Relaxed structures: amorphous In61Ga29Si10 oxide

A learned potential made each cell by melting and quenching, and DFT then relaxed it at 0 K.

A cell of the glass, with its volume free (Ga11In23O59Si4), relaxed in r2SCAN+rVV10:
97
Lattice="10.8632 0 0 0 10.8632 0 0 0 10.8632" pbc="T T T"
O 1.084 0.044 0.033
Si 2.736 0.149 0.078
O 3.707 6.706 0.085
Ga 10.464 4.716 0.247
O 8.686 9.96 0.215
In 6.1 7.469 0.284
In 9.57 1.02 0.412
O 7.796 2.046 0.427
O 0.531 6.263 0.63
O 4.182 4.217 1.042
O 7.931 7.201 1.406
O 1.864 8.43 1.499
In 2.109 4.537 1.584
O 3.006 0.226 1.704
Ga 8.65 8.877 1.743
O 5.51 1.675 1.753
O 5.271 8.553 1.795
O 9.79 4.209 1.92
O 6.686 4.148 2.052
O 10.475 0.987 2.242
Ga 7.195 2.309 2.151
In 3.58 7.464 2.325
In 1.11 10.286 2.273
Si 5.113 4.422 2.412
In 0.42 7.164 2.647
O 10.286 9.079 2.609
In 8.266 5.514 2.662
O 5.053 5.921 3.043
O 2.164 6.062 2.965
O 7.75 9.893 2.992
In 4.049 1.269 3.233
O 1.805 3.296 3.197
In 10.659 2.837 3.403
O 4.462 3.458 3.544
O 8.322 2.131 3.582
O 9.619 6.676 3.746
In 5.952 9.015 3.722
In 9.209 0.143 3.954
O 5.324 0.025 4.238
O 1.849 10.025 4.23
O 3.853 8.286 4.301
O 7.492 5.052 4.586
Ga 2.969 3.612 4.786
O 10.698 1.285 4.87
O 2.977 1.776 5.009
O 10.094 4.043 5.049
O 6.708 7.632 5.049
In 5.596 5.825 5.239
Si 2.618 8.89 5.191
In 8.201 3.253 5.468
In 8.704 6.684 5.639
O 1.514 7.783 5.633
O 8.187 10.849 5.821
In 1.502 0.578 5.922
O 6.385 2.489 5.913
O 2.083 4.87 5.858
In 6.058 0.478 6.085
O 4.415 4.264 6.189
Ga 0.331 4.703 6.351
O 2.927 9.804 6.512
O 10.637 10.107 6.745
O 10.386 6.271 6.876
O 4.567 6.793 6.862
O 8.546 8.416 6.859
Si 9.017 9.951 6.918
O 7.242 5.908 7.136
O 5.703 9.706 7.246
Ga 5.221 3 7.301
Ga 3.244 5.559 7.282
Ga 0.809 7.57 7.34
O 4.529 1.341 7.404
In 6.391 7.819 7.376
O 8.428 3.307 7.534
O 0.581 3.541 7.784
O 1.828 0.887 8.035
O 2.074 6.596 8.325
In 4.027 10.435 8.276
O 8.747 10.531 8.429
Ga 9.856 3.087 8.578
O 3.455 4.299 8.803
In 7.441 4.757 8.834
In 0.26 10.588 8.837
O 0.528 8.554 8.936
O 5.926 3.272 9.02
In 2.026 2.709 9.118
O 6.909 8.203 9.42
O 10.383 1.624 9.51
Ga 7.458 9.943 9.623
O 5.879 10.828 9.746
O 9.299 4.457 9.764
O 3.193 9.693 10.055
Ga 4.371 5.1 10.194
O 6.124 5.627 10.22
O 3.416 1.498 10.285
In 1.903 7.659 10.276
In 5.685 1.807 10.515
O 1.142 3.622 10.861

A cell of the glass, with its volume free (Ga11In23O59Si4), relaxed in r2SCAN+rVV10:
97
Lattice="10.7246 0 0 0 10.7246 0 0 0 10.7246" pbc="T T T"
Si 4.867 4.758 0.023
O 8.762 1.198 0.262
In 4.615 8.111 0.333
O 8.316 9.321 0.343
Ga 1.232 7.956 0.492
O 0.889 9.761 0.507
O 3.999 10.01 0.876
O 8.904 6.374 1.007
In 8.481 3.015 1.448
O 4.28 4.613 1.535
O 1.953 1.101 1.753
O 1.088 6.698 1.834
O 6.749 8.178 1.886
Si 7.936 9.337 1.927
In 5.273 0.543 1.95
O 1.763 3.757 2.324
O 4.225 7.325 2.309
In 0.225 10.708 2.275
O 6.791 2.589 2.54
O 7.253 10.689 2.503
O 4.141 2.232 2.582
Si 2.51 2.286 2.661
In 2.798 5.687 2.708
In 9.892 6.788 2.746
O 9.311 9.127 2.796
O 9.843 1.787 2.883
Ga 5.283 3.739 2.997
O 9.564 4.54 2.994
O 6.437 5.197 3.198
Ga 6.079 7.03 3.221
Ga 0.217 3.306 3.46
O 1.409 9.495 3.475
In 3.462 8.697 3.816
O 4.664 10.366 3.752
O 8.005 7.023 4.002
In 7.876 1.384 4.064
O 1.857 2.059 4.132
O 4.054 4.423 4.326
In 8.062 4.97 4.529
O 2.561 6.815 4.53
O 10.552 7.451 4.683
O 5.281 7.668 4.761
O 0.767 4.196 5.05
O 6.106 2.036 5.149
O 8.516 3.071 5.216
In 8.623 8.575 5.218
Ga 0.881 8.987 5.15
O 8.054 10.584 5.499
In 4.882 0.477 5.61
In 2.735 3.32 5.673
In 4.462 6.097 5.818
O 2.564 9.515 5.837
O 10.605 1.225 5.93
In 0.962 6.114 5.888
O 6.638 5.058 6.408
O 9.479 5.391 6.425
O 10.256 9.324 6.446
O 3.412 1.563 6.481
In 10.24 3.267 6.534
In 6.983 2.962 6.82
O 2.841 5.111 6.76
O 7.573 7.857 6.917
Ga 9.238 0.349 6.982
In 1.596 0.781 7.103
O 5.071 9.838 7.135
Ga 7.966 6.088 7.312
O 1.407 7.479 7.402
Ga 3.435 8.92 7.393
O 1.403 2.881 7.575
O 4.238 7.288 7.644
O 8.824 2.296 7.796
Ga 6.547 9.074 7.885
O 5.856 2.068 8.198
O 7.867 10.368 8.284
O 10.525 0.226 8.448
In 0.329 8.939 8.477
O 2.342 9.989 8.53
In 2.658 6.229 8.649
O 8.278 5.989 9.069
Ga 2.205 3.332 9.309
O 1.132 4.92 9.309
In 10.031 1.985 9.572
O 3.686 4.614 9.622
Si 5.358 2.105 9.703
O 6.168 8.649 9.651
O 3.74 1.956 9.807
O 10.649 7.593 9.927
Ga 7.644 0.038 10.083
O 1.249 1.998 10.134
In 10.094 5.586 10.138
O 2.78 7.575 10.281
In 2.492 0.313 10.524
O 5.87 3.487 10.48
In 7.5 7.25 10.528
O 6.032 0.881 10.59
O 9.512 3.712 10.616
O 5.612 6.191 10.642

A cell of the glass, with its volume free (Ga11In25O62Si4), relaxed in r2SCAN+rVV10:
102
Lattice="10.9846 0 0 0 10.9846 0 0 0 10.9846" pbc="T T T"
O 1.065 1.465 -0.001
Ga 7.57 6.366 0.135
Ga 6.586 9.109 0.128
O 3.198 6.262 0.221
O 0.356 6.813 0.315
O 3.627 3.497 0.635
O 10.023 9.258 0.585
O 8.74 1.277 0.739
O 6.184 7.265 0.913
O 6.084 1.972 1.427
O 8.896 6.136 1.402
In 2.298 2.246 1.478
In 10.189 4.461 1.536
Ga 10.023 7.641 1.615
Ga 2.931 9.903 1.59
O 3.636 0.614 1.682
Si 7.677 2.07 1.74
O 7.02 10.007 1.69
O 8.149 3.619 1.771
In 1.94 6.64 1.948
O 3.784 8.278 1.862
In 9.159 10.55 1.94
O 1.303 4.586 2.034
Ga 5.052 6.772 2.258
O 8.852 8.58 2.821
O 5.677 5.063 2.966
O 0.302 7.475 2.975
In 5.189 0.94 3.091
O 7.883 1.279 3.149
O 1.15 2.09 3.138
O 2.22 9.736 3.333
Ga 7.008 9.115 3.358
O 3.472 6.459 3.489
O 10.197 3.962 3.596
In 7.633 4.64 3.552
O 10.291 10.952 3.612
O 5.873 7.669 3.742
Ga 1.16 3.852 3.811
O 5.531 10.179 4.041
In 3.899 8.708 4.134
O 3.242 3.666 4.182
In 1.322 0.342 4.376
In 9.562 1.88 4.445
Ga 4.417 5.125 4.403
In 10.144 8.663 4.521
O 3.327 0.998 4.648
O 8.451 6.157 4.669
O 5.421 2.43 4.757
O 8.219 3.368 5.075
O 7.969 8.987 5.053
Si 3.813 2.437 5.186
O 1.031 4.647 5.497
In 6.881 7.145 5.624
O 0.313 1.807 5.741
In 10.008 5.298 5.758
O 0.408 9.954 5.823
O 5.343 5.674 5.9
O 10.691 7.293 6.014
O 3.116 8.161 6.055
O 8.656 0.886 6.223
In 6.896 2.351 6.321
O 5.653 8.765 6.547
In 7.323 10.234 6.516
O 3.45 2.853 6.682
In 1.458 3.318 7.035
In 1.145 8.394 7.026
O 6.01 0.669 7.186
Si 4.238 8.409 7.239
In 10.498 0.45 7.274
O 7.127 4.023 7.42
O 7.55 6.934 7.633
O 10.254 4.51 7.75
O 8.663 9.402 7.893
In 5.83 5.48 8.109
O 3.599 9.643 8.13
O 1.096 1.72 8.298
O 4.472 7.17 8.295
O 0.632 10.064 8.534
Si 8.445 7.944 8.561
O 1.633 7.409 8.847
In 8.512 3.813 8.924
O 9.932 7.365 8.909
In 5.252 10.82 8.923
O 9.6 1.661 8.974
O 1.62 4.186 9.261
O 4.593 4.317 9.266
In 0.206 5.742 9.333
In 2.164 0.281 9.483
O 3.981 1.224 9.685
O 7.086 2.398 9.723
Ga 0.217 2.549 9.766
O 7.234 5.171 9.864
O 7.11 10.538 9.879
Ga 8.192 0.968 9.95
In 3.459 7.956 10.042
O 7.767 7.975 10.082
In 0.28 8.69 10.079
Ga 3.121 4.673 10.272
O 4.905 9.349 10.443
In 5.229 2.713 10.518
O 10.175 3.992 10.46
O 2.133 9.566 10.903

A cell of the glass, with its volume free (Ga12In24O62Si4), relaxed in r2SCAN+rVV10:
102
Lattice="10.9742 0 0 0 10.9742 0 0 0 10.9742" pbc="T T T"
Ga 3.508 1.093 0.138
O 4.949 2.233 0.254
O 1.145 9.909 0.353
O 6.845 9.837 0.487
In 10.358 0.042 0.612
O 7.52 3.515 0.625
Ga 3.394 6.634 0.798
O 7.578 6.827 0.821
In 6.831 1.535 0.885
O 10.326 3.501 0.866
O 1.779 4.672 1.014
Ga 1.154 2.888 1.245
O 4.704 7.861 1.221
Ga 8.018 8.583 1.324
O 4.578 5.232 1.413
In 0.74 8.186 1.518
O 9.761 8.955 1.627
O 3.374 0.167 1.739
O 8.534 0.598 1.826
O 0.419 1.278 1.935
In 5.061 9.768 1.928
In 8.878 4.027 2.2
O 2.275 6.859 2.39
O 5.746 0.758 2.489
In 5.908 6.52 2.452
O 2.605 2.63 2.589
O 6.854 8.419 2.803
In 3.057 4.678 2.938
Ga 4.25 1.766 3.04
In 1.761 0.369 3.188
O 1.219 9.27 3.221
O 7.376 5.221 3.296
Si 8.365 0.807 3.448
O 5.031 3.396 3.443
O 7.982 2.421 3.561
O 10.184 4.9 3.61
O 4.414 9.234 3.851
In 2.838 7.94 4.086
O 9.725 0.327 4.182
Ga 6.615 3.636 4.216
O 4.252 6.189 4.202
O 7.294 10.8 4.265
Ga 7.572 8.925 4.412
O 9.085 7.886 4.454
O 3.587 0.853 4.574
O 1.827 4.881 4.609
Si 0.299 4.39 4.798
In 10.723 9.212 4.842
O 0.179 2.799 4.941
In 8.735 5.825 4.996
O 0.963 0.013 5.144
In 5.301 10.608 5.195
O 1.282 7.914 5.479
Ga 10.525 1.284 5.679
O 7.41 4.173 5.731
Ga 3.911 5.534 5.921
O 6.574 8.829 5.919
O 10.556 5.189 6.04
O 4.254 3.75 6.139
In 2.478 0.277 6.525
O 5.689 1.493 6.63
O 4.03 9.96 6.71
O 9.164 0.875 6.906
O 9.9 9.107 6.86
O 8.307 6.357 7.046
O 5.315 6.155 7.11
Si 4.605 2.632 7.237
O 2.798 6.426 7.178
O 0.728 1.126 7.323
Ga 1.332 7.659 7.272
In 8.013 8.415 7.385
In 6.826 4.852 7.632
In 7.486 1.63 7.779
O 3.251 1.898 7.78
In 9.951 5.361 8.015
O 1.466 9.452 8.005
O 8.42 3.528 8.247
O 6.994 10.3 8.21
In 10.451 10.615 8.242
O 5.497 3.295 8.465
Ga 4.166 6.527 8.495
In 5.025 9.843 8.465
O 0.432 6.756 8.586
In 1.301 2.258 8.887
O 0.27 4.018 9.054
O 4.14 8.178 9.236
O 7.615 7.938 9.393
O 6.401 5.628 9.684
O 10.524 1.347 9.824
O 7.664 1.229 9.919
O 3.569 5.437 9.891
O 9.047 5.633 9.937
In 2.35 9.193 9.868
O 9.506 9.851 9.945
Ga 7.745 10.27 9.914
O 3.803 10.758 9.868
In 9.214 3.094 10.136
In 1.356 5.454 10.077
Si 7.705 6.511 10.185
In 5.211 4.153 10.597
O 2.159 2.239 10.715
O 1.895 7.352 10.856

A cell of the glass, with its volume free (Ga12In24O62Si4), relaxed in r2SCAN+rVV10:
102
Lattice="11.0192 0 0 0 11.0192 0 0 0 11.0192" pbc="T T T"
O 8.003 6.044 0.031
O 5.238 0.144 0.092
O 4.349 2.856 0.107
O 5.452 5.193 0.112
O 1.828 8.272 0.14
In 2.654 4.381 0.729
Ga 8.552 1.717 1.049
In 8.353 7.793 1.062
O 6.842 9.112 1.066
O 6.885 2.697 1.174
O 10.343 8.164 1.233
O 1.603 2.671 1.312
O 2.599 10.883 1.317
Ga 5.596 4.047 1.527
Ga 2.487 9.006 1.694
O 9.779 4.835 1.798
O 10.187 1.716 2.095
O 1.593 5.484 2.176
O 4.282 8.761 2.223
In 5.905 10.417 2.273
O 3.934 3.886 2.448
In 0 6.83 2.617
O 7.778 0.619 2.69
In 3.097 1.753 2.672
In 0.117 3.578 2.738
O 5.071 1.123 3.013
O 8.719 7.121 3.093
O 1.451 8.387 3.129
O 6.508 4.309 3.197
In 8.5 5.047 3.553
Si 4.86 8.098 3.639
In 9.647 0.511 3.659
O 4.721 6.49 3.717
In 6.756 2.149 3.818
In 2.884 5.183 3.847
O 6.336 8.787 3.798
O 1.762 3.246 3.963
O 10.579 5.332 4.127
O 8.84 2.988 4.334
O 2.606 0.874 4.518
In 8.245 8.306 4.739
O 9.764 9.785 4.692
O 3.903 8.824 4.764
Ga 5.72 4.838 4.891
Ga 2.12 8.28 4.855
O 7.2 5.926 5.235
O 1.927 6.505 5.245
O 10.72 1.299 5.287
Ga 1.451 2.117 5.445
O 4.012 4.654 5.537
O 6.206 3.091 5.571
O 5.98 0.105 5.772
In 3.664 10.756 5.903
Ga 9.59 2.861 6.12
In 0.096 5.711 6.087
O 1.8 9.521 6.13
O 9.545 7.222 6.218
O 0.491 3.478 6.389
In 0.06 10.525 6.368
O 7.478 8.911 6.598
Ga 8.187 5.883 6.765
O 9.386 4.557 6.931
Si 6.354 10.016 6.914
O 1.778 1.046 7.036
O 8.459 1.87 7.229
O 4.866 9.304 7.211
In 6.293 1.894 7.271
In 3.425 5.526 7.29
O 4.225 1.139 7.533
O 1.364 5.575 7.744
O 9.886 10.319 7.959
In 9.161 8.337 8.101
Si 2.811 1.662 8.153
O 2.774 3.305 8.181
O 3.268 7.433 8.213
Ga 0.867 3.839 8.344
O 5.249 5.227 8.266
O 7.901 6.638 8.347
O 6.764 10.846 8.255
Si 4.225 8.664 8.611
O 0.079 2.245 8.802
In 9.266 1.066 9.005
O 0.02 7.849 8.985
O 6.022 2.776 9.137
O 3.36 9.786 9.331
O 5.544 8.273 9.505
In 1.637 6.744 9.598
O 2.479 1.238 9.711
Ga 4.658 4.085 9.66
In 6.4 6.366 9.701
O 3.099 5.27 10.011
O 0.479 4.783 10.09
O 8.647 8.851 10.082
In 6.846 9.913 10.169
In 10.912 9.189 10.546
O 7.739 0.807 10.582
O 10.473 0.131 10.66
Ga 6.01 1.833 10.729
In 9.543 4.768 10.74
Ga 3.439 10.997 10.673
In 0.56 1.815 10.799
O 9.464 2.718 10.754

A cell of the glass, with its volume free (Ga11In25O62Si4), relaxed in r2SCAN+rVV10:
102
Lattice="10.8877 0 0 0 10.8877 0 0 0 10.8877" pbc="T T T"
Si 6.481 2.323 0.051
In 3.318 9.575 0.153
O 4.861 0.041 0.421
O 9.995 8.575 0.392
O 7.265 0.919 0.627
O 5.081 2.78 0.608
O 7.624 3.401 0.614
Si 6.337 10.447 0.77
O 10.417 3.21 1.042
O 2.179 0.133 1.204
In 0.348 10.112 1.208
In 3.401 1.802 1.299
O 3.459 5.219 1.342
In 5.281 6.328 1.544
O 3.887 8.115 1.641
In 9.604 6.982 1.745
In 9.209 1.646 1.784
In 2.102 6.828 1.912
O 0.328 5.774 2.23
O 8.194 5.549 2.325
O 6.462 9.903 2.283
O 9.515 10.597 2.271
O 1.105 8.609 2.525
Ga 7.194 4.034 2.611
O 5.484 4.544 2.616
O 7.45 2.241 3.03
O 2.423 3.029 2.953
O 4.38 1.048 3.11
In 0.435 3.899 3.068
Ga 3.749 4.384 3.245
O 5.869 7.094 3.415
In 4.845 8.84 3.423
O 10.109 2.358 3.642
O 9.159 7.901 3.561
In 6.275 0.609 3.782
O 2.881 5.98 3.753
In 7.708 6.585 4.22
In 9.476 9.867 4.154
Ga 1.524 9.088 4.287
O 7.423 4.469 4.623
O 3.253 9.472 4.559
O 0.613 10.69 4.566
In 3.165 1.663 4.652
O 8.062 0.403 4.907
O 4.308 3.515 4.883
In 8.516 2.542 4.952
O 5.767 9.876 5.038
O 0.319 4.813 5.068
Ga 1.748 5.988 5.191
O 0.935 7.656 5.302
Ga 5.906 3.937 5.66
O 1.718 2.423 5.945
O 7.483 7.778 5.951
O 9.624 9.625 6.244
In 0.248 0.893 6.289
Ga 4.17 9.726 6.304
O 3.802 0.681 6.356
O 6.841 2.49 6.378
O 2.701 5.363 6.64
O 4.284 7.815 6.551
In 7.453 10.016 6.599
O 9.737 2.462 6.66
Ga 5.947 7.183 6.713
In 10.241 7.711 6.739
O 5.699 5.357 6.82
Ga 2.676 3.564 7.118
In 10.715 4.351 7.094
O 9.275 5.826 7.104
O 2.419 9.332 7.439
O 5.63 10.11 7.667
O 4.308 3.093 7.867
O 0.875 6.841 7.985
In 2.959 7.082 8.025
In 8.056 2.406 8.145
O 8.335 0.296 8.192
In 4.786 1.052 8.201
O 0.717 0.464 8.276
O 1.285 3.645 8.382
Ga 5.321 4.537 8.506
O 6.587 7.571 8.457
Si 1.935 10.297 8.637
O 9.351 8.175 8.703
In 8.18 6.246 8.847
O 7.108 4.446 8.941
O 3.133 0.288 9.3
O 9.63 3.265 9.257
O 3.923 5.481 9.265
O 6.362 1.977 9.359
O 4.349 8.321 9.677
In 9.08 10.022 9.693
In 0.56 2.194 9.832
In 0.168 7.397 9.839
Si 5.932 8.078 9.858
O 1.429 9.315 9.902
Ga 2.722 4.791 10.55
O 6.836 9.4 10.463
O 9.435 5.94 10.552
O 10.216 0.636 10.739
O 1.756 6.419 10.687
O 2.248 3.009 10.804
Ga 9.247 4.144 10.85
O 6.402 6.885 10.853
